Relaxed structures: TaNi4P2

One point defect at a time was put into TaNi4P2: P vacancy; Ni vacancy. The perfect cell has 28 atoms. Its lattice was held, and the atoms relaxed.

TaNi4P2 (P42/mnm), relaxed in PBEsol:
{"group": "P4_2/mnm", "cell": {"a": 6.761, "c": 3.496}, "sites": [["Ni", "8i", 0.0817, 0.3302, 0.5], ["P", "4f", 0.2212, 0.7788, 0.5], ["Ta", "2a", 0, 0, 0]]}

A neutral P vacancy in TaNi4P2 (P42/mnm), 28-atom cell, relaxed in r2SCAN:
{"group": "Imm2", "cell": {"a": 6.997, "b": 9.597, "c": 9.597}, "sites": [["Ni", "4d", 0, 0.1686, 0.3715], ["Ni", "4d", 0, 0.2008, 0.6226], ["Ni", "4d", 0, 0.2859, 0.1252], ["Ni", "4d", 0, 0.2944, 0.875], ["Ni", "8e", 0.2449, 0.3741, 0.2965], ["Ni", "8e", 0.2483, 0.1223, 0.2038], ["P", "2a", 0, 0, 0.7282], ["P", "2b", 0, 0.5, 0.218], ["P", "2b", 0, 0.5, 0.7758], ["P", "8e", 0.2441, 0.2763, 0.4984], ["Ta", "2a", 0, 0, 0.011], ["Ta", "2b", 0, 0.5, 0.4989], ["Ta", "4c", 0.2422, 0.5, 0.0028]]}

A neutral P vacancy in TaNi4P2 (P42/mnm), 28-atom cell, relaxed in PBEsol:
{"group": "Imm2", "cell": {"a": 6.992, "b": 9.561, "c": 9.561}, "sites": [["Ni", "4d", 0, 0.1759, 0.6279], ["Ni", "4d", 0, 0.2025, 0.3769], ["Ni", "4d", 0, 0.2858, 0.8749], ["Ni", "4d", 0, 0.2929, 0.125], ["Ni", "8e", 0.2449, 0.3744, 0.7047], ["Ni", "8e", 0.2474, 0.1225, 0.7942], ["P", "2a", 0, 0, 0.2728], ["P", "2b", 0, 0.5, 0.2237], ["P", "2b", 0, 0.5, 0.7833], ["P", "8e", 0.2448, 0.2774, 0.501], ["Ta", "2a", 0, 0, 0.9915], ["Ta", "2b", 0, 0.5, 0.5011], ["Ta", "4c", 0.2428, 0.5, 0.9988]]}

A neutral Ni vacancy in TaNi4P2 (P42/mnm), 28-atom cell, relaxed in r2SCAN:
27
Lattice="0 0 6.9969 6.7858 0 3.4985 0 6.7858 3.4985" pbc="T T T"
Ni 2.219 0.553 1.712
Ni 0.586 2.302 1.68
Ni 3.911 1.14 3.498
P 1.865 1.865 3.498
Ni 1.178 3.93 3.498
P 5.311 1.501 5.233
Ni 2.219 0.553 5.285
Ni 0.586 2.302 5.317
Ta 3.387 3.393 5.272
P 1.485 5.247 5.261
Ni 3.977 1.124 6.997
P 1.95 2.032 6.997
Ni 5.672 2.817 6.997
P 4.841 4.867 6.997
Ni 2.732 5.571 6.997
Ta 0.025 6.775 6.997
Ta 3.387 3.393 8.722
Ni 6.239 4.542 8.741
P 1.485 5.247 8.733
Ni 4.538 6.231 8.725
P 5.311 1.501 8.761
Ni 5.579 2.858 10.495
P 4.933 4.922 10.495
Ni 2.863 5.615 10.495
Ta 0.009 6.784 10.495
Ni 6.239 4.542 12.249
Ni 4.538 6.231 12.266

A neutral Ni vacancy in TaNi4P2 (P42/mnm), 28-atom cell, relaxed in PBEsol:
27
Lattice="0 0 6.9924 6.7608 0 3.4962 0 6.7608 3.4962" pbc="T T T"
Ni 2.213 0.554 1.713
Ni 0.589 2.299 1.685
Ni 3.905 1.128 3.496
P 1.862 1.862 3.496
Ni 1.164 3.925 3.496
P 5.294 1.492 5.231
Ni 2.213 0.554 5.28
Ni 0.589 2.299 5.307
Ta 3.38 3.38 5.261
P 1.479 5.222 5.266
Ta 0.009 0 6.992
Ni 3.959 1.122 6.992
P 1.938 2.034 6.992
Ni 5.651 2.804 6.992
P 4.834 4.854 6.992
Ni 2.73 5.548 6.992
Ta 0.022 6.752 6.992
Ta 3.38 3.38 8.724
Ni 6.209 4.522 8.741
P 1.479 5.222 8.719
Ni 4.513 6.204 8.724
P 5.294 1.492 8.754
Ni 5.572 2.838 10.489
P 4.905 4.898 10.489
Ni 2.839 5.603 10.489
Ni 6.209 4.522 12.236
Ni 4.513 6.204 12.253
